Relaxed structures: Fm-3m Pt(110) on Pm-3m NiAl(110)

2 cells of Pt(110) on 2 of NiAl(110), with [1-12] along [1-11]; the film is strained by +2.7% and +2.7% in the plane and −2.5% along its normal. The learned potential PET-MAD placed the film on the substrate, for up to three pairs of terminations. DFT then relaxed up to 6 Å on each side of the interface, with the rest of the substrate held and the rest of the film rigid, and the same atoms of each slab alone.

The strained slab of Fm-3m Pt(110) alone (Pt18), relaxed in r2SCAN+rVV10:
18
Lattice="2.8572 4.0408 0 -2.8572 4.0408 0 0 0 24" pbc="T T F"
Pt -1.184 4.061 6.764
Pt 1.673 4.061 6.764
Pt 0.212 2.04 7.798
Pt 0.212 6.08 7.798
Pt -1.413 4.057 9.371
Pt 1.444 4.057 9.371
Pt -0.008 2.036 10.604
Pt -0.008 6.077 10.604
Pt -1.428 4.057 12.008
Pt 1.429 4.057 12.008
Pt 0.003 2.038 13.335
Pt 0.003 6.079 13.335
Pt -1.423 4.061 14.659
Pt 1.434 4.061 14.659
Pt 0.012 2.039 16.175
Pt 0.012 6.08 16.175
Pt -1.413 4.06 17.258
Pt 1.444 4.06 17.258
